Relaxed structures from a DFT study of interstitial H near the interface of amorphous HfO2 on amorphous InGaZnO4

They can include metastable forms and reference structures, such as a clean host or a free molecule. Learned potentials proposed many of the starting structures, and made any amorphous part.

A periodic cell (Ga20HHf40In20O160Zn20, charge +1), relaxed in HSE06:
261
Lattice="11 0 0 0 11 0 0 0 26.3517" pbc="T T T"
O 7.882 1.068 0.052
O 6.059 8.428 0.095
In 1.727 9.339 0.224
O 4.377 5.742 0.421
O 5.19 0.106 0.468
Ga 0.893 4.351 0.709
O 3.438 8.3 0.656
In 9.541 2.165 0.866
O 10.418 5.63 0.877
Zn 5.245 2.039 0.991
O 0.202 7.999 1.113
O 7.671 9.792 1.509
Zn 6.984 7.497 1.557
O 7.201 5.429 1.661
In 4.85 9.581 1.8
In 9.715 9.566 1.842
O 0.759 10.316 1.847
In 1.904 1.06 1.897
O 0.811 2.874 1.992
O 1.861 5.392 1.975
Zn 7.281 0.603 2.059
O 3.668 2.168 2.198
Ga 9.016 5.519 2.195
In 3.638 6.629 2.172
O 8.784 7.451 2.294
O 6.612 2.427 2.385
Ga 0.657 6.786 2.446
O 9.261 0.904 2.641
O 9.255 3.684 2.61
O 5.364 7.76 2.755
O 3.222 10.464 2.815
Zn 2.956 3.795 2.886
Zn 6.191 4.234 2.859
O 1.989 7.844 3.11
O 5.872 10.841 3.395
O 4.52 4.913 3.458
Ga 1.647 9.64 3.541
O 10.477 5.947 3.626
Zn 4.265 0.95 3.695
Zn 8.16 2.482 3.82
In 0.12 3.869 3.77
O 10.28 9.311 3.91
O 1.225 0.632 4.081
O 7.674 5.991 4.534
In 9.114 7.607 4.471
In 10.195 0.389 4.563
O 2.007 4.027 4.586
In 5.802 7.168 4.698
O 3.697 6.858 4.94
Ga 6.847 10.375 4.851
O 7.278 8.637 5.023
O 6.821 3.273 5.069
O 8.184 0.667 5.226
O 10.217 2.659 5.166
O 3.764 1.714 5.391
O 2.038 9.46 5.404
In 3.651 4.856 5.52
Ga 7.277 4.827 5.904
In 2.025 0.64 6.056
Zn 5.452 2.174 6.061
Ga 2.974 8.048 6.083
O 5.988 0.101 6.332
O 5.653 5.637 6.297
O 9.841 7.532 6.469
O 10.951 10.767 6.478
O 4.684 8.519 6.73
Zn 0.351 8.821 6.722
Ga 10.661 3.048 6.905
Ga 7.749 1.012 7.059
O 1.775 7.441 7.323
H 7.804 7.804 7.32
O 0.115 4.76 7.385
O 8.328 4.947 7.433
Ga 9.827 6.074 7.545
Ga 4.856 10.185 7.459
O 1.017 1.932 7.577
O 3.354 4.596 7.563
O 9.21 2.202 7.746
O 6.485 2.265 7.716
Zn 5.453 6.993 7.687
O 3.12 10.762 7.693
Zn 1.771 5.639 8.051
O 7.283 7.645 8.121
O 8.453 10.643 8.067
In 10.397 0.409 8.411
O 0.577 9.543 8.818
In 7.829 3.459 8.935
O 5.704 10.452 9.047
Zn 2.036 2.284 9.139
Ga 2.346 10.031 9.224
Ga 4.232 4.573 9.255
O 4.635 6.495 9.314
O 10.251 6.673 9.295
In 7.532 9.328 9.313
Zn 5.499 1.433 9.45
O 3.935 2.729 9.548
O 6.128 4.508 10.009
Ga 10.882 8.335 10.038
O 3.579 8.922 9.998
O 2.449 5.441 10.071
O 2.127 0.489 10.268
O 7.175 1.983 10.304
O 10.094 0.902 10.376
O 9.045 3.958 10.603
Ga 3.125 7.175 10.568
O 9.248 9.014 10.57
Ga 9.639 5.686 10.749
In 6.245 6.538 10.766
O 1.342 2.797 10.902
O 6.396 8.681 10.943
O 1.354 7.899 11.072
Ga 4.878 9.855 11.067
O 5.001 0.684 11.282
In 8.361 0.733 11.401
O 8.186 6.477 11.52
Zn 0.633 0.591 11.55
In 3.351 1.861 11.558
Ga 1.694 4.441 11.589
Zn 6.763 3.357 11.723
O 0.018 5.259 11.88
O 4.447 6.738 11.919
O 3.44 3.928 12.167
In 9.901 3.271 12.477
In 8.647 8.473 12.542
O 0.211 9.92 12.539
O 4.273 9.454 12.778
O 7.938 2.203 12.909
Ga 4.383 5.23 12.944
Ga 1.032 8.32 12.96
O 7.969 10.495 12.956
O 6.148 4.594 13.107
O 10.764 1.552 13.156
O 2.594 1.02 13.291
O 2.001 6.699 13.449
O 10.375 7.484 13.373
O 1.1 3.903 13.578
Zn 5.559 8.372 13.571
Zn 7.756 5.805 13.749
O 7.23 7.632 13.738
O 9.378 4.633 13.97
Zn 10.321 10.733 13.979
Hf 0.226 5.73 14.137
Zn 3.261 10.346 14.131
Hf 1.413 2.123 14.47
Hf 7.397 0.976 14.615
O 1.847 8.876 14.709
O 4.243 5.524 14.759
O 5.633 2.272 15.066
Hf 2.982 7.169 15.272
O 4.721 8.23 15.348
O 8.951 10.896 15.338
Hf 5.664 4.245 15.421
O 0.649 0.325 15.497
O 8.403 2.359 15.719
O 7.343 5.196 15.657
O 6.074 10.836 15.714
O 2.854 2.629 15.836
O 1.638 5.69 15.814
O 0.059 2.791 15.919
O 10.192 6.009 15.91
O 3.321 10.763 16.038
Hf 9.184 4.267 16.198
Hf 4.513 1.269 16.527
Hf 9.97 1.161 16.562
Hf 1.308 9.752 16.718
Hf 5.855 9.052 16.813
O 7.521 8.042 16.928
O 2.399 7.881 17.124
O 10.807 8.264 17.122
O 5.39 4.293 17.342
Hf 0.589 6.414 17.442
Hf 1.76 3.357 17.486
O 10.881 4.34 17.647
O 10.481 10.611 17.788
O 5.104 7.425 17.925
O 5.845 1.477 18.031
O 8.308 4.626 17.953
Hf 9.047 8.756 18.136
O 3.47 2.289 18.248
Hf 6.753 6.118 18.176
O 9.332 1.976 18.292
O 2.252 10.276 18.347
O 2.099 5.157 18.54
O 5.092 9.94 18.522
O 7.949 10.397 18.531
O 1.032 1.994 18.664
Hf 3.542 8.512 19.023
Hf 5.216 3.214 19.156
O 8.132 7.196 19.21
Hf 9.832 3.763 19.302
O 10.587 6.146 19.315
Hf 9.687 0.402 19.638
Hf 6.317 0.264 19.744
Hf 2.56 0.85 19.684
O 5.845 5.292 19.707
O 1.668 7.78 19.681
O 9.992 9.021 19.95
O 6.837 2.503 20.167
O 4.557 1.284 20.362
Hf 1.378 5.778 20.367
O 8.639 4.764 20.533
O 0.538 0.183 20.608
O 3 9.931 20.608
O 9.716 2.187 20.743
O 0.417 4.044 20.715
O 4.262 7.604 20.66
O 4.173 3.836 20.79
O 8.114 0.168 20.899
Hf 9.26 6.667 20.921
Hf 0.802 9.135 21.034
O 2.278 2.012 21.378
O 5.995 9.932 21.435
Hf 4.67 5.726 21.595
Hf 7.513 3.558 21.737
O 0.164 7.039 21.735
Hf 0.389 2.24 21.864
O 7.928 7.832 21.858
O 2.545 5.935 21.975
Hf 4.191 9.233 22.248
Hf 4.125 2.339 22.317
O 6.514 5.226 22.282
Hf 7.909 9.783 22.378
O 2.087 8.693 22.592
O 10.082 9.569 22.56
O 4.04 0.233 22.835
O 6.159 2.433 22.878
O 8.957 5.646 22.854
O 5.097 7.4 23.086
O 8.703 2.914 23.239
O 4.153 4.296 23.205
O 0.613 0.828 23.447
Hf 1.541 6.97 23.438
O 0.399 3.397 23.517
Hf 7.255 6.739 23.556
O 8.515 0.128 24.001
O 7.266 8.776 24.102
O 3.263 2.121 24.29
Hf 9.701 4.425 24.332
Hf 10.403 10.43 24.36
O 3.968 9.278 24.494
O 6.123 0.32 24.57
Hf 7.317 1.998 24.564
O 0.101 6.034 24.579
O 2.963 6.354 24.687
Hf 4.128 0.249 24.86
O 5.898 5.86 24.881
O 0.624 8.645 24.882
Hf 1.206 2.076 24.993
Hf 4.006 4.373 25.167
O 8.504 6.359 25.252
Hf 4.585 7.438 25.304
O 8.255 3.602 25.595
O 5.57 3.095 25.734
Hf 10.168 7.289 25.846
Hf 7.286 10.036 25.774
O 10.796 0.821 25.909
O 10.752 3.355 25.931
O 9.313 9.261 25.878
O 2.266 3.705 25.991
O 2.382 0.392 26.111
Zn 6.865 4.823 26.212

A periodic cell (Ga20HHf40In20O160Zn20, charge -1), relaxed in HSE06:
261
Lattice="11 0 0 0 11 0 0 0 26.3517" pbc="T T T"
O 7.932 1.102 0.046
O 6.057 8.421 0.133
In 1.73 9.33 0.246
O 4.365 5.719 0.392
O 5.209 0.105 0.468
Ga 0.832 4.324 0.702
O 3.435 8.28 0.661
O 10.352 5.576 0.807
In 9.623 2.078 0.939
Zn 5.246 2.052 1.041
O 0.214 7.934 1.162
O 7.671 9.825 1.517
Zn 6.928 7.439 1.6
O 7.165 5.403 1.678
In 4.865 9.583 1.812
In 1.904 1.022 1.943
O 0.724 2.79 1.937
In 9.699 9.506 1.899
O 0.776 10.255 1.887
O 1.808 5.345 1.979
Zn 7.295 0.637 2.092
Ga 8.992 5.486 2.142
In 3.65 6.566 2.148
O 3.646 2.153 2.232
O 8.738 7.417 2.311
O 6.628 2.443 2.372
Ga 0.68 6.773 2.531
O 9.241 3.652 2.581
O 9.293 0.84 2.678
O 5.298 7.76 2.803
O 3.241 10.453 2.83
Zn 3.009 3.807 2.915
Zn 6.258 4.231 3.077
O 2.061 7.767 3.193
O 5.854 10.868 3.385
O 4.499 4.949 3.457
O 10.434 5.907 3.607
Ga 1.714 9.595 3.585
In 0.073 3.82 3.735
Zn 4.267 0.966 3.767
Zn 8.232 2.466 3.916
O 10.262 9.219 3.938
O 1.236 0.582 4.106
O 1.941 3.938 4.544
In 9.017 7.522 4.509
In 10.212 0.293 4.601
O 7.458 5.887 4.564
In 5.724 7.199 4.761
Ga 6.826 10.38 4.837
O 7.246 8.643 4.902
O 6.828 3.261 5.002
O 10.165 2.629 5.141
O 8.209 0.605 5.241
O 3.754 6.626 5.316
O 2.121 9.421 5.417
O 3.758 1.737 5.457
In 3.446 4.612 5.731
Ga 6.995 4.79 6.045
In 2.026 0.602 6.106
Zn 5.453 2.296 6.188
Ga 2.954 7.992 6.207
O 5.987 0.077 6.323
H 6.256 6.477 6.462
O 9.808 7.482 6.453
O 10.978 10.72 6.5
O 4.66 8.583 6.742
Zn 0.274 8.783 6.8
Ga 10.616 3.062 6.886
O 5.277 4.316 6.856
Ga 7.778 0.876 7.085
O 10.947 4.782 7.423
O 8.219 4.881 7.434
O 1.693 7.479 7.406
O 0.993 1.943 7.537
Ga 4.832 10.239 7.48
Ga 9.622 6.091 7.595
O 9.242 2.134 7.745
O 2.848 4.385 7.732
O 6.588 2.105 7.778
Zn 5.554 7.192 7.767
O 3.093 10.765 7.765
O 8.532 10.55 8.104
Zn 1.542 5.737 8.262
In 10.458 0.44 8.461
Ga 4.595 4.417 8.739
Zn 2.153 2.811 8.833
O 7.201 7.339 8.759
In 7.891 3.37 8.942
O 0.547 9.558 8.85
O 5.751 10.385 9.039
O 4.506 6.299 9.12
O 10.198 6.698 9.335
In 7.56 9.241 9.338
Ga 2.338 9.981 9.301
O 4.092 2.694 9.373
Zn 5.571 1.352 9.463
O 6.249 4.464 9.919
O 3.662 8.846 9.927
Ga 10.862 8.362 10.097
O 2.109 5.669 10.169
O 2.138 0.336 10.444
O 10.092 0.935 10.43
O 7.216 1.923 10.362
In 6.331 6.553 10.522
Ga 3.171 7.123 10.496
O 9.05 3.95 10.614
O 1.447 2.866 10.673
O 9.25 9.055 10.67
Ga 9.608 5.693 10.79
O 1.373 8.088 11.097
O 6.449 8.783 11.123
Ga 4.875 9.84 11.086
O 4.978 0.668 11.273
In 8.367 0.648 11.443
In 3.305 1.87 11.376
Ga 1.686 4.458 11.541
Zn 0.618 0.527 11.579
O 8.16 6.428 11.633
Zn 6.769 3.332 11.688
O 4.562 6.708 11.793
O 10.958 5.199 11.932
O 3.45 3.932 12.074
In 9.853 3.255 12.484
In 8.596 8.459 12.597
O 0.162 9.948 12.645
Ga 4.441 5.205 12.825
O 4.194 9.391 12.766
O 7.96 2.18 12.943
Ga 1.025 8.356 12.961
O 6.164 4.515 13.116
O 8.046 10.515 13.091
O 10.819 1.595 13.174
O 2.679 1.094 13.266
O 1.997 6.733 13.441
O 10.38 7.47 13.363
Zn 5.539 8.293 13.457
O 1.191 3.932 13.554
Zn 7.739 5.795 13.672
O 7.221 7.638 13.853
O 9.387 4.623 14.004
Zn 10.284 10.782 14.04
Hf 0.242 5.731 14.107
Zn 3.27 10.392 14.09
Hf 1.484 2.161 14.427
Hf 7.449 1.005 14.665
O 4.254 5.548 14.654
O 1.851 8.893 14.732
O 5.692 2.292 15.104
Hf 2.993 7.174 15.233
O 4.728 8.227 15.315
Hf 5.647 4.274 15.387
O 0.699 0.355 15.523
O 8.986 10.936 15.457
O 7.331 5.213 15.644
O 8.491 2.398 15.739
O 6.101 10.862 15.743
O 2.925 2.66 15.833
O 1.671 5.687 15.818
O 0.163 2.831 15.926
O 10.225 6.045 15.902
O 3.364 10.774 16.019
Hf 9.18 4.321 16.176
Hf 4.539 1.287 16.526
Hf 10.058 1.219 16.603
Hf 1.339 9.763 16.697
Hf 5.845 9.059 16.762
O 7.527 8.084 16.935
O 2.417 7.886 17.12
O 10.822 8.294 17.127
O 5.388 4.324 17.331
Hf 0.611 6.437 17.421
Hf 1.775 3.379 17.45
O 10.885 4.363 17.645
O 10.495 10.634 17.83
O 8.307 4.664 17.946
O 5.103 7.441 17.913
O 5.863 1.501 18.05
Hf 9.06 8.792 18.131
Hf 6.751 6.141 18.159
O 9.337 2.003 18.316
O 3.482 2.309 18.256
O 2.29 10.292 18.334
O 2.106 5.174 18.538
O 5.116 9.951 18.512
O 1.043 1.99 18.613
O 7.973 10.429 18.578
Hf 3.554 8.532 19.006
Hf 5.229 3.243 19.147
O 8.131 7.223 19.201
Hf 9.832 3.801 19.292
O 10.597 6.165 19.307
Hf 6.321 0.276 19.746
Hf 9.676 0.434 19.651
Hf 2.561 0.869 19.671
O 5.838 5.326 19.697
O 1.678 7.802 19.683
O 9.992 8.986 19.968
O 6.845 2.542 20.181
O 4.563 1.294 20.369
Hf 1.382 5.793 20.352
O 8.633 4.801 20.513
O 0.533 0.193 20.603
O 3 9.951 20.611
O 9.719 2.222 20.748
O 0.426 4.059 20.708
O 4.268 7.625 20.654
O 4.179 3.849 20.782
O 8.113 0.194 20.936
Hf 9.263 6.704 20.897
Hf 0.806 9.147 21.032
O 2.277 2.022 21.378
O 5.997 9.938 21.441
Hf 4.676 5.743 21.582
Hf 7.551 3.582 21.749
O 0.167 7.045 21.734
Hf 0.387 2.267 21.876
O 7.936 7.844 21.874
O 2.55 5.949 21.964
Hf 4.192 9.248 22.248
Hf 4.137 2.349 22.31
O 6.51 5.236 22.279
Hf 7.905 9.793 22.398
O 2.085 8.707 22.599
O 10.086 9.564 22.571
O 4.051 0.251 22.845
O 8.943 5.613 22.832
O 6.178 2.46 22.886
O 5.086 7.409 23.08
O 8.759 2.877 23.222
O 4.147 4.3 23.195
O 0.599 0.832 23.45
Hf 1.541 6.973 23.429
O 0.426 3.411 23.523
Hf 7.259 6.741 23.563
O 8.528 0.119 24.019
O 7.241 8.789 24.118
O 3.257 2.135 24.295
Hf 9.684 4.44 24.335
Hf 10.41 10.414 24.376
O 3.989 9.294 24.498
O 6.14 0.339 24.581
Hf 7.356 2.006 24.556
O 0.107 6.037 24.569
O 2.962 6.362 24.678
Hf 4.146 0.265 24.877
O 5.905 5.883 24.885
O 0.636 8.64 24.904
Hf 1.2 2.061 24.997
Hf 3.961 4.357 25.154
O 8.525 6.418 25.209
Hf 4.59 7.442 25.298
O 8.154 3.694 25.485
O 5.507 3.097 25.761
Hf 7.29 10.048 25.8
O 10.84 0.765 25.93
O 10.691 3.3 25.909
Hf 10.182 7.283 25.857
O 9.321 9.252 25.901
O 2.214 3.714 25.981
O 2.405 0.384 26.129
Zn 6.737 4.769 26.27

A periodic cell (Ga20HHf40In20O160Zn20, charge -1), relaxed in HSE06:
261
Lattice="11 0 0 0 11 0 0 0 26.3517" pbc="T T T"
O 7.953 1.148 0.057
O 6.079 8.472 0.09
In 1.715 9.369 0.246
O 4.324 5.843 0.357
O 5.225 0.173 0.499
O 3.448 8.366 0.635
Ga 0.826 4.345 0.706
O 10.362 5.62 0.812
In 9.676 2.079 0.96
Zn 5.242 2.098 1.092
O 0.197 7.979 1.117
O 7.692 9.855 1.502
O 7.215 5.431 1.585
Zn 6.949 7.466 1.559
In 4.87 9.629 1.809
O 0.723 10.313 1.836
In 9.701 9.502 1.884
In 1.917 1.032 1.959
O 0.766 2.808 1.957
O 1.8 5.38 1.951
Zn 7.284 0.657 2.085
In 3.612 6.691 2.144
Ga 9.008 5.508 2.18
O 3.663 2.157 2.285
O 8.762 7.45 2.284
O 6.657 2.503 2.502
Ga 0.645 6.783 2.467
O 9.336 3.689 2.579
O 9.24 0.919 2.713
O 5.359 7.821 2.75
O 3.209 10.437 2.824
Zn 3.002 3.852 2.87
Zn 6.172 4.338 2.875
O 1.986 7.846 3.088
O 4.478 5.072 3.212
O 5.866 10.889 3.404
O 10.46 5.931 3.616
Ga 1.636 9.616 3.588
Zn 4.221 0.919 3.788
Zn 8.212 2.56 3.807
In 0.191 3.861 3.81
O 10.235 9.258 3.931
O 1.186 0.493 4.095
O 7.551 5.898 4.389
In 9.042 7.536 4.499
In 10.155 0.34 4.609
O 2.096 4.042 4.574
In 5.764 7.205 4.718
Ga 6.822 10.388 4.867
O 3.67 6.786 4.964
O 7.266 8.651 4.969
O 10.461 2.531 5.195
O 5.639 3.586 5.215
O 8.147 0.677 5.262
H 8.128 3.416 5.25
O 3.607 1.424 5.505
In 3.866 4.758 5.516
O 1.99 9.332 5.453
Ga 7.126 4.685 5.795
In 1.901 0.487 6.143
Ga 2.975 7.942 6.154
Zn 5.166 2.079 6.301
O 5.966 0.049 6.379
O 5.759 5.859 6.352
O 9.863 7.428 6.438
O 10.888 10.672 6.517
Zn 0.335 8.713 6.742
O 4.681 8.499 6.752
Ga 10.638 2.998 6.953
Ga 7.7 0.964 7.097
O 0.023 4.72 7.441
O 8.222 4.891 7.405
O 1.773 7.388 7.414
Ga 4.811 10.148 7.505
O 3.339 4.506 7.559
Ga 9.676 6.031 7.58
O 0.945 1.841 7.689
O 6.445 2.211 7.745
O 9.167 2.154 7.754
Zn 5.571 7.063 7.783
O 3.071 10.682 7.772
Zn 1.742 5.54 7.99
O 8.412 10.604 8.125
In 10.355 0.364 8.459
O 7.193 7.316 8.779
In 7.776 3.468 8.91
O 0.555 9.521 8.863
O 5.687 10.398 9.086
Zn 2.034 2.21 9.191
Ga 4.189 4.543 9.257
O 4.505 6.451 9.289
O 10.19 6.642 9.323
In 7.527 9.223 9.327
Ga 2.326 9.964 9.312
Zn 5.5 1.383 9.49
O 3.925 2.675 9.569
O 6.079 4.482 10.03
O 2.403 5.372 10.12
Ga 10.861 8.285 10.053
O 3.602 8.889 10.057
O 2.163 0.442 10.343
O 7.174 1.973 10.296
O 10.075 0.912 10.422
Ga 3.139 7.114 10.545
O 8.961 3.961 10.635
In 6.306 6.597 10.578
O 9.263 9.01 10.627
Ga 9.589 5.682 10.79
O 1.348 2.736 10.973
O 1.355 7.877 11.065
O 6.463 8.79 11.145
Ga 4.887 9.848 11.119
O 5.049 0.673 11.352
In 8.31 0.697 11.389
Zn 0.634 0.631 11.57
In 3.391 1.845 11.593
Ga 1.696 4.401 11.628
O 8.154 6.428 11.648
Zn 6.79 3.393 11.692
O 10.981 5.204 11.898
O 4.532 6.735 11.9
O 3.472 3.908 12.187
In 9.858 3.255 12.479
In 8.568 8.458 12.553
O 0.304 9.973 12.587
O 4.211 9.421 12.803
O 7.927 2.193 12.909
Ga 4.451 5.221 12.901
Ga 1.043 8.337 12.945
O 8.097 10.528 13.031
O 10.772 1.588 13.216
O 6.177 4.539 13.17
O 2.655 1.045 13.351
O 2.001 6.725 13.45
O 10.38 7.499 13.351
Zn 5.517 8.268 13.483
O 1.16 3.94 13.598
Zn 7.75 5.818 13.716
O 7.223 7.658 13.858
O 9.389 4.628 13.995
Zn 10.274 10.738 13.957
Hf 0.226 5.749 14.12
Zn 3.263 10.342 14.158
Hf 1.436 2.148 14.469
Hf 7.431 0.999 14.634
O 4.255 5.537 14.727
O 1.844 8.877 14.75
O 5.665 2.286 15.098
Hf 2.988 7.172 15.263
O 4.72 8.23 15.332
Hf 5.674 4.266 15.406
O 8.97 10.91 15.396
O 0.681 0.344 15.515
O 8.451 2.385 15.712
O 7.351 5.223 15.674
O 6.096 10.861 15.728
O 1.653 5.694 15.819
O 2.887 2.639 15.854
O 0.113 2.819 15.943
O 10.209 6.04 15.906
O 3.358 10.761 16.066
Hf 9.196 4.297 16.189
Hf 4.535 1.285 16.54
Hf 10.016 1.183 16.563
Hf 1.33 9.768 16.715
Hf 5.852 9.063 16.771
O 7.528 8.073 16.929
O 2.414 7.886 17.138
O 10.817 8.29 17.122
O 5.404 4.325 17.345
Hf 0.607 6.442 17.43
Hf 1.778 3.381 17.479
O 10.897 4.371 17.65
O 10.506 10.633 17.801
O 5.114 7.447 17.919
O 5.875 1.514 18.046
O 8.321 4.64 17.951
Hf 6.759 6.135 18.149
Hf 9.056 8.784 18.125
O 9.343 1.992 18.283
O 3.491 2.313 18.264
O 2.27 10.3 18.358
O 2.116 5.18 18.543
O 5.119 9.966 18.506
O 7.974 10.428 18.546
O 1.05 2.025 18.669
Hf 3.564 8.544 19.016
Hf 5.24 3.252 19.162
O 8.145 7.217 19.194
Hf 9.848 3.772 19.287
O 10.608 6.188 19.303
Hf 9.706 0.421 19.633
Hf 6.337 0.29 19.738
Hf 2.581 0.881 19.691
O 5.854 5.331 19.697
O 1.69 7.814 19.689
O 9.999 9.041 19.948
O 6.86 2.561 20.19
O 4.585 1.317 20.372
Hf 1.388 5.804 20.357
O 8.652 4.788 20.498
O 0.562 0.201 20.606
O 3.035 9.97 20.611
O 9.763 2.2 20.71
O 0.422 4.08 20.724
O 4.279 7.636 20.652
O 4.188 3.869 20.793
O 8.131 0.203 20.907
Hf 9.27 6.686 20.892
Hf 0.815 9.162 21.022
O 2.297 2.038 21.392
O 6.018 9.953 21.426
Hf 4.674 5.765 21.59
O 0.165 7.065 21.724
Hf 7.552 3.617 21.753
Hf 0.401 2.272 21.875
O 7.956 7.852 21.854
O 2.553 5.971 21.962
Hf 4.154 2.38 22.33
O 6.512 5.267 22.273
Hf 4.211 9.281 22.254
Hf 7.932 9.796 22.366
O 2.095 8.738 22.585
O 10.103 9.584 22.553
O 4.094 0.285 22.847
O 8.94 5.612 22.813
O 6.209 2.487 22.912
O 8.831 2.864 23.147
O 5.101 7.447 23.071
O 4.161 4.324 23.212
O 0.627 0.846 23.445
Hf 1.539 7.011 23.422
O 0.459 3.425 23.523
Hf 7.256 6.77 23.554
O 8.555 0.151 23.991
O 7.264 8.825 24.085
O 3.268 2.146 24.295
Hf 9.721 4.439 24.29
Hf 10.44 10.427 24.359
Hf 7.45 1.969 24.503
O 0.104 6.054 24.546
O 3.993 9.339 24.483
O 6.163 0.367 24.6
O 2.961 6.415 24.648
Hf 4.164 0.3 24.887
O 5.901 5.922 24.87
O 0.643 8.663 24.881
Hf 1.225 2.081 25.002
Hf 3.958 4.43 25.181
O 8.514 6.446 25.191
Hf 4.591 7.487 25.296
O 8.156 3.703 25.377
Hf 10.174 7.297 25.831
Hf 7.316 10.063 25.788
O 10.844 0.788 25.906
O 5.459 3.197 25.873
O 10.692 3.323 25.912
O 9.324 9.275 25.862
O 2.216 3.744 25.979
O 2.417 0.422 26.13
Zn 6.784 4.787 26.19
